Relaxed surfaces of LiCu2O4 (Fd-3m)

Miller indices refer to the conventional cell with roughly a = 8.2 Å. A slab's termination, or an adsorbate's site, needn't be the most stable one. Unless it was free, the lattice is the bulk crystal's, which may come from another functional.

A (100) slab (16 Cu, 8 Li and 32 O atoms, net moment 17.3 μB), relaxed in RPBE with the first 26 atoms held:
56
Lattice="8.3993 0 0 0 8.3993 0 0 0 22.5393" pbc="T T F"
O 1.987 2.213 10.107
O 0.113 4.087 10.107
O 6.187 6.412 10.107
O 4.312 8.287 10.107
Cu 6.299 0 10.22
Cu 0 2.1 10.22
Cu 2.1 4.2 10.22
Cu 4.2 6.299 10.22
O 8.287 0.113 10.332
O 6.412 1.987 10.332
O 4.087 4.312 10.332
O 2.213 6.187 10.332
Li 3.15 1.05 11.27
Li 7.349 5.25 11.27
O 6.412 0.113 12.207
O 8.287 1.987 12.207
O 2.213 4.312 12.207
O 4.087 6.187 12.207
Cu 0 0 12.32
Cu 6.299 2.1 12.32
Cu 4.2 4.2 12.32
Cu 2.1 6.299 12.32
O 4.312 2.213 12.432
O 6.187 4.087 12.432
O 0.113 6.412 12.432
O 1.987 8.287 12.432
Li 7.349 1.05 7.368
O 2.305 0.217 7.837
O 3.994 1.883 7.837
O 6.516 4.405 7.837
O 8.182 6.094 7.837
Cu 4.175 0.021 8.021
Cu 2.124 2.079 8.021
O 0.173 2.273 8.03
Cu 8.378 4.224 8.021
Cu 6.321 6.275 8.021
O 6.126 8.226 8.03
O 1.906 4.005 8.105
O 4.394 6.494 8.105
Li 5.204 3.195 9.06
Li 1.095 7.304 9.06
Li 1.005 3.104 13.479
Li 5.295 7.395 13.479
O 6.105 2.294 14.434
O 0.194 8.205 14.434
Cu 2.121 0.024 14.518
Cu 4.178 2.076 14.518
O 4.373 4.026 14.509
Cu 6.324 4.221 14.518
Cu 8.375 6.278 14.518
O 1.927 6.473 14.509
O 3.983 0.206 14.702
O 2.317 1.894 14.702
O 8.194 4.417 14.702
O 6.505 6.082 14.702
Li 3.15 5.25 15.171

A (100) slab with O added as an adsorbate (16 Cu, 8 Li and 33 O atoms, net moment 13.6 μB), relaxed in RPBE with the first 29 atoms held:
57
Lattice="8.3993 0 0 0 8.3993 0 0 0 22.5393" pbc="T T F"
Li 7.349 1.05 6.118
O 2.305 0.217 6.587
O 3.994 1.883 6.587
O 6.516 4.405 6.587
O 8.182 6.094 6.587
Cu 4.175 0.021 6.771
Cu 2.124 2.079 6.771
O 0.173 2.273 6.78
Cu 8.378 4.224 6.771
Cu 6.321 6.275 6.771
O 6.126 8.226 6.78
O 1.906 4.005 6.855
O 4.394 6.494 6.855
Li 5.204 3.195 7.81
Li 1.095 7.304 7.81
O 1.987 2.213 8.857
O 0.113 4.087 8.857
O 6.187 6.412 8.857
O 4.312 8.287 8.857
Cu 6.299 0 8.97
Cu 0 2.1 8.97
Cu 2.1 4.2 8.97
Cu 4.2 6.299 8.97
O 8.287 0.113 9.082
O 6.412 1.987 9.082
O 4.087 4.312 9.082
O 2.213 6.187 9.082
Li 3.15 1.05 10.02
Li 7.349 5.25 10.02
O 6.363 0.213 11.055
O 8.204 2.023 11.078
Cu 4.214 4.19 11.121
Cu 8.397 8.389 11.124
Cu 6.255 2.153 11.172
O 4.349 2.331 11.171
O 6.069 4.053 11.179
O 2.297 4.311 11.181
O 4.069 6.113 11.186
Cu 2.162 6.212 11.215
O 2.096 8.076 11.346
O 0.288 6.305 11.353
Li 4.949 7.705 12.087
Li 1.004 3.241 12.46
Cu 2.047 0.394 13.078
Cu 8.008 6.292 13.088
O 0.142 8.226 13.124
O 3.88 0.412 13.32
O 8.044 4.444 13.258
O 6.029 2.313 13.381
Cu 4.146 2.22 13.685
Cu 6.266 4.17 13.679
O 2.263 2.074 13.904
O 4.449 4.037 14.075
O 6.39 6.023 14.081
Li 4.695 5.755 14.843
O 3.484 6.574 16.456
O 2.267 6.634 16.628

A (100) slab with O added as an adsorbate (16 Cu, 8 Li and 33 O atoms, net moment 14.3 μB), relaxed in RPBE with the first 29 atoms held:
57
Lattice="8.3993 0 0 0 8.3993 0 0 0 22.5393" pbc="T T F"
Li 7.349 1.05 6.118
O 2.305 0.217 6.587
O 3.994 1.883 6.587
O 6.516 4.405 6.587
O 8.182 6.094 6.587
Cu 4.175 0.021 6.771
Cu 2.124 2.079 6.771
O 0.173 2.273 6.78
Cu 8.378 4.224 6.771
Cu 6.321 6.275 6.771
O 6.126 8.226 6.78
O 1.906 4.005 6.855
O 4.394 6.494 6.855
Li 5.204 3.195 7.81
Li 1.095 7.304 7.81
O 1.987 2.213 8.857
O 0.113 4.087 8.857
O 6.187 6.412 8.857
O 4.312 8.287 8.857
Cu 6.299 0 8.97
Cu 0 2.1 8.97
Cu 2.1 4.2 8.97
Cu 4.2 6.299 8.97
O 8.287 0.113 9.082
O 6.412 1.987 9.082
O 4.087 4.312 9.082
O 2.213 6.187 9.082
Li 3.15 1.05 10.02
Li 7.349 5.25 10.02
O 6.374 0.075 11.043
O 8.2 1.901 11.041
O 2.238 4.338 11.012
Cu 6.24 2.064 11.112
O 4.318 2.283 11.075
Cu 4.225 4.218 11.107
O 4.078 6.178 11.081
Cu 2.119 6.325 11.107
O 0.183 6.418 11.075
Cu 8.364 8.339 11.112
O 6.216 4.057 11.208
O 1.957 8.316 11.208
Li 1.014 3.113 11.881
Li 5.271 7.371 12.379
Cu 2.027 0.07 13.206
O 6.025 2.284 13.186
O 4.272 4.09 13.218
Cu 6.37 4.127 13.206
O 1.99 6.372 13.218
O 0.184 8.124 13.186
Cu 4.06 2.245 13.304
Cu 0.145 6.159 13.304
O 3.797 0.427 13.458
O 2.004 2.371 13.54
O 0.271 4.104 13.54
O 6.727 5.896 13.458
Li 2.753 4.853 13.951
O 1.281 3.381 14.361

A (100) slab with O added as an adsorbate (16 Cu, 8 Li and 33 O atoms, net moment 10 μB), relaxed in RPBE with the first 29 atoms held:
57
Lattice="8.3993 0 0 0 8.3993 0 0 0 22.5393" pbc="T T F"
Li 7.349 1.05 6.118
O 2.305 0.217 6.587
O 3.994 1.883 6.587
O 6.516 4.405 6.587
O 8.182 6.094 6.587
Cu 4.175 0.021 6.771
Cu 2.124 2.079 6.771
O 0.173 2.273 6.78
Cu 8.378 4.224 6.771
Cu 6.321 6.275 6.771
O 6.126 8.226 6.78
O 1.906 4.005 6.855
O 4.394 6.494 6.855
Li 5.204 3.195 7.81
Li 1.095 7.304 7.81
O 1.987 2.213 8.857
O 0.113 4.087 8.857
O 6.187 6.412 8.857
O 4.312 8.287 8.857
Cu 6.299 0 8.97
Cu 0 2.1 8.97
Cu 2.1 4.2 8.97
Cu 4.2 6.299 8.97
O 8.287 0.113 9.082
O 6.412 1.987 9.082
O 4.087 4.312 9.082
O 2.213 6.187 9.082
Li 3.15 1.05 10.02
Li 7.349 5.25 10.02
Cu 8.398 0.001 11.145
O 6.464 0.132 11.119
O 8.267 1.936 11.118
Cu 4.188 4.211 11.109
O 2.151 4.433 11.126
O 3.966 6.249 11.126
Cu 2.038 6.361 11.11
O 0.152 6.519 11.124
O 1.88 8.248 11.125
Cu 6.358 2.042 11.185
O 4.503 2.11 11.355
O 6.289 3.896 11.355
Li 0.81 3.263 12.4
Li 5.139 7.59 12.402
Cu 3.734 2.182 13.066
Cu 6.217 4.666 13.067
O 4.289 4.11 13.156
O 3.712 0.372 13.397
O 8.028 4.687 13.398
O 0.013 8.386 13.419
O 1.737 6.663 13.533
Cu 1.872 0.172 13.554
Cu 8.227 6.527 13.554
O 1.994 2.051 13.758
Li 3.04 5.357 13.78
O 6.35 6.406 13.757
O 6.555 1.647 16.207
O 6.327 2.653 16.868

A (100) slab with Cl added as an adsorbate (1 Cl, 16 Cu, 8 Li and 32 O atoms, net moment 13.3 μB), relaxed in RPBE with the first 29 atoms held:
57
Lattice="8.3993 0 0 0 8.3993 0 0 0 22.5393" pbc="T T F"
Li 7.349 1.05 6.118
O 2.305 0.217 6.587
O 3.994 1.883 6.587
O 6.516 4.405 6.587
O 8.182 6.094 6.587
Cu 4.175 0.021 6.771
Cu 2.124 2.079 6.771
O 0.173 2.273 6.78
Cu 8.378 4.224 6.771
Cu 6.321 6.275 6.771
O 6.126 8.226 6.78
O 1.906 4.005 6.855
O 4.394 6.494 6.855
Li 5.204 3.195 7.81
Li 1.095 7.304 7.81
O 1.987 2.213 8.857
O 0.113 4.087 8.857
O 6.187 6.412 8.857
O 4.312 8.287 8.857
Cu 6.299 0 8.97
Cu 0 2.1 8.97
Cu 2.1 4.2 8.97
Cu 4.2 6.299 8.97
O 8.287 0.113 9.082
O 6.412 1.987 9.082
O 4.087 4.312 9.082
O 2.213 6.187 9.082
Li 3.15 1.05 10.02
Li 7.349 5.25 10.02
O 6.4 0.182 11.059
O 8.217 1.999 11.059
Cu 6.298 2.101 11.085
Cu 4.213 4.186 11.149
O 2.195 4.405 11.133
O 3.995 6.205 11.133
Cu 2.072 6.327 11.093
O 0.194 6.439 11.09
O 1.96 8.205 11.09
Cu 0.01 8.389 11.1
O 4.442 2.198 11.248
O 6.202 3.958 11.248
Li 0.891 3.232 12.284
Li 5.167 7.508 12.284
O 0.077 8.322 13.148
O 4.307 4.092 13.291
Cu 1.961 0.129 13.42
O 2.151 2 13.427
O 6.399 6.248 13.427
Cu 8.271 6.438 13.42
Cu 4.015 2.162 13.457
Cu 6.238 4.384 13.457
O 1.772 6.628 13.515
O 3.805 0.329 13.65
O 8.071 4.594 13.65
O 6.028 2.371 13.789
Li 3.05 5.349 13.81
Cl 6.567 1.829 15.309

A (100) slab with Cl added as an adsorbate (1 Cl, 16 Cu, 8 Li and 32 O atoms, net moment 13.1 μB), relaxed in RPBE with the first 29 atoms held:
57
Lattice="8.3993 0 0 0 8.3993 0 0 0 22.5393" pbc="T T F"
Li 7.349 1.05 6.118
O 2.305 0.217 6.587
O 3.994 1.883 6.587
O 6.516 4.405 6.587
O 8.182 6.094 6.587
Cu 4.175 0.021 6.771
Cu 2.124 2.079 6.771
O 0.173 2.273 6.78
Cu 8.378 4.224 6.771
Cu 6.321 6.275 6.771
O 6.126 8.226 6.78
O 1.906 4.005 6.855
O 4.394 6.494 6.855
Li 5.204 3.195 7.81
Li 1.095 7.304 7.81
O 1.987 2.213 8.857
O 0.113 4.087 8.857
O 6.187 6.412 8.857
O 4.312 8.287 8.857
Cu 6.299 0 8.97
Cu 0 2.1 8.97
Cu 2.1 4.2 8.97
Cu 4.2 6.299 8.97
O 8.287 0.113 9.082
O 6.412 1.987 9.082
O 4.087 4.312 9.082
O 2.213 6.187 9.082
Li 3.15 1.05 10.02
Li 7.349 5.25 10.02
O 6.112 4.029 10.965
O 6.488 0.139 11.062
O 8.327 1.931 11.06
Cu 6.3 2.119 11.088
Cu 4.213 4.233 11.087
O 2.246 4.403 11.095
Cu 2.081 6.328 11.087
O 4.008 6.289 11.061
O 0.186 6.469 11.091
O 1.959 8.212 11.12
Cu 0.041 8.385 11.127
O 4.272 2.167 11.217
Li 5.479 7.241 12.149
Li 1.011 3.064 12.459
Cu 4.129 2.09 13.108
O 5.996 2.391 13.143
O 4.417 4.353 13.08
O 0.14 8.186 13.244
Cu 6.283 4.285 13.271
O 2.369 1.724 13.431
O 6.478 6.124 13.422
Cu 8.32 6.252 13.387
O 1.797 6.417 13.434
O 8.131 4.384 13.489
Cu 2.036 8.275 13.472
Li 3.57 5.86 13.833
O 3.945 7.965 13.841
Cl 4.279 7.81 15.519

A (100) slab (16 Cu, 8 Li and 32 O atoms, net moment 12.1 μB), relaxed in RPBE with the first 29 atoms held:
56
Lattice="8.3993 0 0 0 8.3993 0 0 0 22.5393" pbc="T T F"
Li 7.349 1.05 6.118
O 2.305 0.217 6.587
O 3.994 1.883 6.587
O 6.516 4.405 6.587
O 8.182 6.094 6.587
Cu 4.175 0.021 6.771
Cu 2.124 2.079 6.771
O 0.173 2.273 6.78
Cu 8.378 4.224 6.771
Cu 6.321 6.275 6.771
O 6.126 8.226 6.78
O 1.906 4.005 6.855
O 4.394 6.494 6.855
Li 5.204 3.195 7.81
Li 1.095 7.304 7.81
O 1.987 2.213 8.857
O 0.113 4.087 8.857
O 6.187 6.412 8.857
O 4.312 8.287 8.857
Cu 6.299 0 8.97
Cu 0 2.1 8.97
Cu 2.1 4.2 8.97
Cu 4.2 6.299 8.97
O 8.287 0.113 9.082
O 6.412 1.987 9.082
O 4.087 4.312 9.082
O 2.213 6.187 9.082
Li 3.15 1.05 10.02
Li 7.349 5.25 10.02
O 6.429 0.159 11.061
O 8.24 1.971 11.061
Cu 6.283 2.117 11.118
O 4.362 2.267 11.097
O 6.133 4.037 11.097
Cu 4.208 4.191 11.103
O 2.244 4.36 11.109
O 4.04 6.155 11.109
Cu 2.092 6.308 11.101
O 0.186 6.436 11.09
O 1.964 8.214 11.09
Cu 0.018 8.381 11.114
Li 0.973 3.108 12.345
Li 5.291 7.426 12.345
O 6.097 2.302 13.236
O 0.184 8.215 13.19
Cu 2.108 0.035 13.336
Cu 4.174 2.082 13.343
O 4.383 4.016 13.294
Cu 6.317 4.226 13.343
Cu 8.364 6.291 13.336
O 1.897 6.502 13.319
O 3.972 0.216 13.485
O 2.308 1.902 13.453
O 8.184 4.428 13.485
O 6.497 6.091 13.453
Li 3.143 5.257 13.881
